Relaxed structures: P4mm PbTiO3(100) on C2/m Al2O3(100)

2 cells of PbTiO3(100) on 2 of Al2O3(100), with [01-1] along [001]; the film is strained by +4.1% and −2.8% in the plane and −0.4% along its normal. The learned potential PET-MAD placed the film on the substrate, for up to three pairs of terminations. DFT then relaxed up to 6 Å on each side of the interface, with the rest of the substrate held and the rest of the film rigid, and the same atoms of each slab alone.

The strained slab of P4mm PbTiO3(100) alone (30 O, 10 Pb and 10 Ti atoms), relaxed in r2SCAN+rVV10:
50
Lattice="0 5.6097 0 -5.8057 0 0 0 0 30.72" pbc="T T F"
O -4.322 1.395 6.677
O -1.419 1.412 6.678
O -4.32 4.221 6.682
O -1.418 4.195 6.68
Ti -3.158 0.007 6.804
Ti -0.255 2.805 6.803
Pb -0.344 0.002 8.455
Pb -3.247 2.815 8.457
O -2.873 0.003 8.604
O -5.776 2.803 8.604
O -1.442 4.21 10.548
Ti -3.192 0.007 10.581
O -4.348 1.405 10.551
O -1.442 1.399 10.554
Ti -0.289 2.809 10.581
O -4.342 4.203 10.551
Pb -0.425 0.018 12.48
O -5.75 2.803 12.481
Pb -3.328 2.823 12.48
O -2.847 5.608 12.481
Ti -3.172 0.014 14.418
O -4.34 1.403 14.42
O -1.423 1.366 14.42
Ti -0.27 2.819 14.418
O -4.326 4.171 14.42
O -1.438 4.208 14.42
Pb -0.425 0.018 16.358
O -5.75 2.803 16.359
Pb -3.328 2.823 16.358
O -2.847 5.608 16.359
Ti -3.172 0.014 18.296
O -4.34 1.403 18.298
O -1.423 1.366 18.298
Ti -0.27 2.819 18.296
O -4.326 4.171 18.298
O -1.438 4.208 18.298
Pb -0.448 0.024 20.191
O -5.737 2.794 20.218
Pb -3.351 2.828 20.191
O -2.834 5.599 20.218
Ti -3.172 0.005 22.215
O -1.411 1.349 22.191
O -4.316 1.445 22.196
Ti -0.27 2.81 22.215
O -4.314 4.154 22.191
O -1.413 4.25 22.196
Pb -0.604 0.007 24.008
O -5.748 2.798 24.049
Pb -3.507 2.812 24.008
O -2.845 5.603 24.049

The interface (32 Al, 78 O, 10 Pb and 10 Ti atoms), relaxed in r2SCAN+rVV10:
130
Lattice="0 5.6097 0 -5.8057 0 0 0 0 53.76" pbc="T T F"
O -4.354 1.139 6.556
O -1.451 1.139 6.556
O -4.355 4.311 6.581
O -1.452 4.311 6.581
Al -2.902 5.534 6.814
Al 0 5.534 6.814
Al -4.354 2.719 7.394
Al -1.451 2.719 7.394
O -5.805 2.703 8.409
O -2.902 2.703 8.409
O -5.805 5.559 8.633
O -2.902 5.559 8.633
Al -4.354 5.522 9.6
Al -1.451 5.522 9.6
Al -5.805 2.798 10.291
Al -2.902 2.798 10.291
O -4.354 3.965 10.384
O -1.451 3.965 10.384
O -4.353 1.454 10.489
O -1.451 1.454 10.489
O -2.903 2.636 12.237
O 0 2.636 12.237
O -2.903 0.106 12.365
O 0 0.106 12.365
Al -4.354 1.284 12.407
Al -1.451 1.284 12.407
Al -2.903 4.162 13.175
Al 0 4.162 13.175
O -4.354 4.113 14.157
O -1.451 4.113 14.157
O -4.354 1.406 14.266
O -1.451 1.406 14.266
Al -2.903 1.357 15.248
Al 0 1.357 15.248
Al -4.354 4.235 16.016
Al -1.451 4.235 16.016
O -2.903 5.413 16.057
O 0 5.413 16.057
O -2.903 2.883 16.186
O 0 2.883 16.186
O -4.354 4.061 17.939
O -1.451 4.061 17.939
O -4.354 1.531 18.067
O -1.451 1.531 18.067
Al -2.903 2.709 18.109
Al 0 2.709 18.109
Al -4.354 5.587 18.877
Al -1.451 5.587 18.877
O -2.903 5.538 19.859
O 0 5.538 19.859
O -2.903 2.831 19.968
O 0 2.831 19.968
Al -4.354 2.782 20.949
Al -1.451 2.782 20.949
Al -2.903 0.05 21.717
Al 0 0.05 21.717
O -4.354 1.228 21.759
O -1.451 1.228 21.759
O -4.354 4.308 21.887
O -1.451 4.308 21.887
O -2.893 5.484 23.648
O -0.007 5.486 23.647
O -2.895 2.968 23.77
O -0.006 2.957 23.76
Al -4.359 4.13 23.816
Al -1.445 4.139 23.824
Al -2.864 1.41 24.563
Al -0.036 1.408 24.578
O -4.347 1.372 25.483
O -1.456 1.378 25.601
O -4.369 4.235 25.686
O -1.435 4.233 25.707
Al -2.91 4.211 26.645
Al -5.796 4.215 26.722
Al -4.344 1.392 27.251
O -2.929 2.662 27.549
O -2.926 0.137 27.577
O -5.78 0.169 27.578
Al -1.459 1.402 27.624
O -5.777 2.638 27.554
O -1.463 1.444 29.673
Pb -2.135 4.214 29.813
O -4.393 4.173 29.922
Pb -4.959 1.495 30.035
O -2.985 0.004 31.697
O -0.111 0.069 31.711
Ti -1.814 1.417 31.663
O -2.97 2.825 31.716
O -0.102 2.778 31.74
Ti -4.739 4.252 31.69
O -1.52 1.405 33.652
Pb -4.905 1.45 33.716
O -4.388 4.217 33.68
Pb -2 4.244 33.68
O -0.099 0.017 35.59
Ti -1.833 1.432 35.588
O -3.001 2.822 35.59
O -0.084 2.785 35.59
Ti -4.736 4.237 35.588
O -2.987 5.59 35.59
Pb -4.892 1.436 37.528
O -1.508 1.417 37.529
O -4.411 4.222 37.529
Pb -1.989 4.241 37.528
O -0.099 0.017 39.468
Ti -1.833 1.432 39.466
O -3.001 2.822 39.468
O -0.084 2.785 39.468
Ti -4.736 4.237 39.466
O -2.987 5.59 39.468
Pb -4.892 1.436 41.406
O -1.508 1.417 41.407
O -4.411 4.222 41.407
Pb -1.989 4.241 41.406
O -2.998 0.007 43.327
O -0.1 0.017 43.33
Ti -1.848 1.424 43.309
O -3.003 2.822 43.33
O -0.095 2.812 43.327
Ti -4.751 4.229 43.309
O -1.531 1.415 45.277
O -4.434 4.22 45.277
Pb -4.824 1.432 45.424
Pb -1.921 4.237 45.424
Ti -1.828 1.423 47.08
Ti -4.731 4.228 47.08
O -2.993 0.027 47.21
O -0.089 0.002 47.214
O -2.992 2.807 47.214
O -0.09 2.832 47.21

The strained slab of P4mm PbTiO3(100) alone (30 O, 10 Pb and 10 Ti atoms), relaxed in r2SCAN+rVV10:
50
Lattice="0 5.6097 0 -5.8057 0 0 0 0 30.72" pbc="T T F"
Pb -5.042 1.556 6.691
O -1.504 1.658 6.675
O -4.408 3.982 6.675
Pb -2.138 4.081 6.691
O -0.17 5.591 8.446
O -3.069 0.041 8.454
Ti -1.825 1.398 8.507
Ti -4.727 4.246 8.506
O -5.788 2.71 8.603
O -2.887 2.924 8.6
Pb -4.891 1.448 10.53
O -1.495 1.389 10.495
O -4.399 4.233 10.495
Pb -1.99 4.231 10.528
O -0.091 0.015 12.422
Ti -1.826 1.43 12.42
O -2.994 2.82 12.422
O -0.076 2.783 12.422
Ti -4.729 4.235 12.42
O -2.979 5.588 12.422
Pb -4.885 1.434 14.36
O -1.501 1.415 14.361
O -4.404 4.22 14.361
Pb -1.982 4.239 14.36
O -0.091 0.015 16.3
Ti -1.826 1.43 16.298
O -2.994 2.82 16.3
O -0.076 2.783 16.3
Ti -4.729 4.235 16.298
O -2.979 5.588 16.3
Pb -4.885 1.434 18.238
O -1.501 1.415 18.239
O -4.404 4.22 18.239
Pb -1.982 4.239 18.238
Ti -1.841 1.422 20.14
Ti -4.744 4.227 20.14
O -2.99 0.005 20.159
O -0.092 0.016 20.162
O -2.995 2.82 20.162
O -0.087 2.81 20.159
O -1.524 1.413 22.109
O -4.426 4.218 22.109
Pb -4.816 1.43 22.256
Pb -1.913 4.235 22.256
Ti -1.82 1.422 23.912
Ti -4.723 4.226 23.912
O -2.986 0.025 24.042
O -0.081 0 24.046
O -2.984 2.805 24.046
O -0.083 2.83 24.042
